Relaxed structures from a DFT study of the aqueous cleavage of the Si-O bond of SiF3-OGe(OH)3 (a cluster model of SiGe's oxide) by H3PO4; 3 further explicit waters

They can include metastable forms and fragments. Learned potentials proposed many of the starting structures.

The reactants' complex (3 F, 1 Ge, 12 H, 11 O, 1 P and 1 Si atoms, singlet), relaxed in B3LYP-D4 in a continuum of water:
29
pbc="F F F"
O -2.009 2.808 -2.181
Ge -1.408 1.503 -1.163
O -2.533 0.181 -1.398
O 0.298 1.11 -1.447
O -1.432 2.07 0.534
Si -2.02 1.793 1.975
F -3.098 2.908 2.341
F -2.796 0.419 2.131
F -0.931 1.905 3.12
O 1.79 0.91 0.682
P 1.381 -0.255 1.653
O 2.314 -1.472 1.358
O 1.807 0.223 3.1
O -0.074 -0.552 1.651
O -1.287 -1.934 -0.294
O 0.535 -1.421 -2.229
O 2.899 -2.02 -1.054
H -1.427 3.587 -2.194
H -2.185 -0.662 -0.996
H 0.407 0.204 -1.861
H 1.208 1.018 -0.139
H 2.552 -1.673 0.371
H 2.764 0.334 3.241
H -0.849 -1.506 0.489
H -1.695 -2.753 0.022
H 0.283 -1.704 -3.122
H -0.154 -1.777 -1.614
H 3.579 -1.418 -1.396
H 2.082 -1.826 -1.581

The products' complex (3 F, 1 Ge, 12 H, 11 O, 1 P and 1 Si atoms, singlet), relaxed in B3LYP-D4 in a continuum of water:
29
pbc="F F F"
O -1.201 1.198 0.949
Ge 0.185 1.614 1.981
O -0.407 2.936 2.986
O 1.595 2.106 0.991
O 0.731 0.267 2.981
Si -0.014 -2.358 0.256
F 0.287 -3.414 -0.946
F -0.529 -3.616 1.243
F 1.215 -2.033 1.293
O 2.408 -1.301 -2.446
P 1.603 -0.295 -1.529
O 0.49 -1.033 -0.781
O 1.049 0.792 -2.39
O 2.675 0.207 -0.494
O -1.464 -1.538 0.442
O -2.625 -0.505 -1.892
O -1.248 1.621 -1.645
H -1.33 0.223 0.836
H 0.305 3.401 3.457
H 1.413 2.87 0.416
H 2.848 -2.04 -1.989
H -2.32 -0.942 -1.063
H 2.329 0.933 0.11
H -2.106 -1.981 1.02
H -0.316 1.339 -1.982
H -1.185 1.627 -0.638
H 1.06 -0.492 2.463
H -1.865 0.812 -1.832
H -3.584 -0.399 -1.796

An intermediate (3 F, 1 Ge, 12 H, 11 O, 1 P and 1 Si atoms, singlet), relaxed in B3LYP-D4 in a continuum of water:
29
pbc="F F F"
O -2.78 1.215 -2.389
Ge -1.582 0.764 -1.163
O -2.327 0.878 0.459
O -1.044 -0.908 -1.365
O -0.324 1.968 -1.416
Si 1.131 2.235 -0.684
F 1.298 3.226 0.599
F 2.456 1.429 -1.212
F 1.477 3.503 -1.722
O 2.926 0.617 1.83
P 1.507 -0.009 1.482
O 0.7 -0.249 2.717
O 1.89 -1.355 0.781
O 0.791 0.885 0.46
O -1.731 -0.867 2.292
O -1.534 -2.75 0.595
O 1.632 -1.255 -1.825
H -3.535 0.604 -2.417
H -3.146 1.401 0.475
H -0.091 -1.002 -1.616
H 2.901 1.394 2.416
H -0.759 -0.619 2.53
H 1.844 -1.362 -0.226
H -1.659 -1.705 1.687
H -2.036 -0.144 1.655
H -1.339 -2.154 -0.172
H -0.731 -3.28 0.72
H 2.133 -0.471 -2.111
H 1.934 -1.99 -2.382

An intermediate (3 F, 1 Ge, 12 H, 11 O, 1 P and 1 Si atoms, singlet), relaxed in B3LYP-D4 in a continuum of water:
29
pbc="F F F"
O 0.454 1.766 3.736
Ge 0.098 0.796 2.293
O -1.249 1.53 1.362
O -0.548 -0.745 2.916
O 1.485 0.72 1.261
Si 1.965 -0.279 -0.058
F 2.237 -1.651 0.853
F 3.547 0.261 0.078
F 2.32 -1.037 -1.513
O -1.966 -1.926 -0.824
P -0.998 -0.777 -1.176
O 0.221 -0.824 -0.282
O -1.691 0.618 -1.035
O -0.726 -0.986 -2.688
O 1.604 1.268 -1.17
O -2.341 -2.322 1.624
O 0.898 0.775 -3.722
H 0.957 2.571 3.527
H -2.051 1.683 1.889
H 0.098 -1.254 3.433
H -2.145 -2.09 0.2
H 1.398 1.143 -2.136
H -0.126 -0.31 -3.143
H 1.593 0.403 -4.291
H 0.978 1.915 -0.805
H -1.578 1.03 -0.116
H -1.703 -1.74 2.111
H 0.494 1.497 -4.233
H -3.224 -2.036 1.906

An intermediate (3 F, 1 Ge, 12 H, 11 O, 1 P and 1 Si atoms, singlet), relaxed in B3LYP-D4 in a continuum of water:
29
pbc="F F F"
O 1.236 2.817 -1.385
Ge 1.285 1.202 -0.688
O 2.862 0.904 0.024
O 0.886 0.045 -1.969
O -0.042 1.119 0.561
Si -0.333 -0.241 1.802
F -1.551 0.711 2.417
F 0.825 0.413 2.796
F -0.647 -1.53 2.802
O 1.78 -2.329 -1.106
P 1.023 -2.536 0.259
O 0.935 -1.125 0.9
O -0.296 -3.214 0.151
O 2 -3.442 1.106
O -1.609 -0.965 0.62
O -2.02 2.568 -0.269
O -1.863 0.189 -1.741
H 1.513 3.512 -0.763
H 2.873 0.062 0.514
H -0.098 0.004 -2.079
H 1.476 -1.506 -1.588
H -1.766 3.457 -0.566
H 2.907 -3.106 1.216
H -1.379 -1.913 0.409
H -1.745 -0.519 -0.273
H -2.567 -0.117 -2.332
H -0.821 1.739 0.347
H -2.087 1.109 -1.484
H -2.78 2.694 0.322

An intermediate (3 F, 1 Ge, 12 H, 11 O, 1 P and 1 Si atoms, singlet), relaxed in B3LYP-D4 in a continuum of water:
29
pbc="F F F"
O 2.155 2.259 3.157
Ge 1.163 1.643 1.839
O 1.742 2.484 0.384
O -0.564 1.881 1.982
O 1.363 -0.169 1.762
Si 0.232 -1.388 0.655
F -0.662 -2.386 -0.362
F 0.418 -2.531 1.86
F 1.682 -1.846 -0.045
O 0.666 -0.209 -2.947
P -0.082 0.561 -1.833
O 0.156 0.011 -0.442
O -1.587 0.572 -2.179
O 0.478 2.014 -1.871
O -1.151 -0.693 1.445
O -3.091 0.16 -0.222
O 0.126 -2.697 -2.987
H 1.948 1.848 4.013
H 2.709 2.579 0.336
H -0.996 0.997 1.832
H 0.435 -1.215 -3.035
H -3.469 0.974 0.146
H 1.009 2.266 -1.051
H -1.427 -1.183 2.233
H -0.62 -2.93 -3.564
H -2.253 0.45 -1.367
H 2.279 -0.483 1.872
H -0.21 -2.798 -2.072
H -2.447 -0.172 0.462

An intermediate (3 F, 1 Ge, 12 H, 11 O, 1 P and 1 Si atoms, singlet), relaxed in B3LYP-D4 in a continuum of water:
29
pbc="F F F"
O 0.699 2.403 -1.189
Ge 1.198 1.804 0.382
O 0.133 2.109 1.745
O 2.81 2.463 0.622
O 1.257 -0.032 0.226
Si 1.397 -1.312 1.584
F 1.913 -2.297 0.404
F 1.728 -2.447 2.742
F 2.308 -0.206 2.35
O -1.713 -1.834 -0.019
P -1.628 -1.005 1.236
O -1.895 0.468 1.124
O -2.641 -1.562 2.335
O -0.212 -1.254 1.919
O -1.888 1.545 -1.349
O 1.348 -0.777 -2.281
O -1.302 -0.798 -2.246
H -0.256 2.196 -1.352
H -0.696 1.566 1.635
H 3.2 2.225 1.479
H 1.78 -0.119 -2.851
H -1.57 0.165 -2.052
H -2.611 -2.527 2.459
H -2.675 2.054 -1.594
H 1.329 -0.354 -0.731
H -2.016 1.23 -0.413
H 1.786 -1.624 -2.47
H -1.476 -1.282 -1.324
H -0.307 -0.799 -2.37
